Relaxed crystal structures

Dy2SbO2 (I4/mmm), relaxed in r2SCAN:
{"group": "I4/mmm", "cell": {"a": 3.829, "c": 13.278}, "sites": [["Dy", "4e", 0, 0, 0.334], ["O", "4d", 0, 0.5, 0.25], ["Sb", "2a", 0, 0, 0]]}

DyCuAs2 (P4/nmm), relaxed in r2SCAN:
{"group": "P4/nmm", "origin": 2, "cell": {"a": 3.88, "c": 9.854}, "sites": [["Dy", "2c", 0.25, 0.25, 0.2354], ["Cu", "2b", 0.75, 0.25, 0.5], ["As", "2a", 0.75, 0.25, 0], ["As", "2c", 0.25, 0.25, 0.6577]]}

DyLuS2 (P4/mmm), relaxed in r2SCAN:
{"group": "P4/mmm", "cell": {"a": 3.848, "c": 5.442}, "sites": [["Dy", "1a", 0, 0, 0], ["Lu", "1d", 0.5, 0.5, 0.5], ["S", "1c", 0.5, 0.5, 0], ["S", "1b", 0, 0, 0.5]]}

NdDyMg2 (P4/mmm), relaxed in r2SCAN:
{"group": "P4/mmm", "cell": {"a": 3.822, "c": 7.745}, "sites": [["Dy", "1a", 0, 0, 0], ["Nd", "1b", 0, 0, 0.5], ["Mg", "2h", 0.5, 0.5, 0.2394]]}

LaDyMg2 (P4/mmm), relaxed in r2SCAN:
{"group": "P4/mmm", "cell": {"a": 3.845, "c": 7.892}, "sites": [["Dy", "1a", 0, 0, 0], ["La", "1b", 0, 0, 0.5], ["Mg", "2h", 0.5, 0.5, 0.2309]]}

Dy3ScS4 (P4/mmm), relaxed in r2SCAN:
{"group": "P4/mmm", "cell": {"a": 3.856, "c": 10.875}, "sites": [["Sc", "1a", 0, 0, 0], ["Dy", "2h", 0.5, 0.5, 0.2484], ["Dy", "1b", 0, 0, 0.5], ["S", "1c", 0.5, 0.5, 0], ["S", "2g", 0, 0, 0.2433], ["S", "1d", 0.5, 0.5, 0.5]]}

Dy2ScS3 (I4/mmm), relaxed in r2SCAN:
{"group": "I4/mmm", "cell": {"a": 3.84, "c": 16.211}, "sites": [["Sc", "2a", 0, 0, 0], ["Dy", "4e", 0, 0, 0.3316], ["S", "4e", 0, 0, 0.1613], ["S", "2b", 0, 0, 0.5]]}

Dy2ScS3 (I4/mmm), relaxed in PBEsol:
{"group": "I4/mmm", "cell": {"a": 3.794, "c": 16.045}, "sites": [["Sc", "2a", 0, 0, 0], ["Dy", "4e", 0, 0, 0.3319], ["S", "4e", 0, 0, 0.1615], ["S", "2b", 0, 0, 0.5]]}
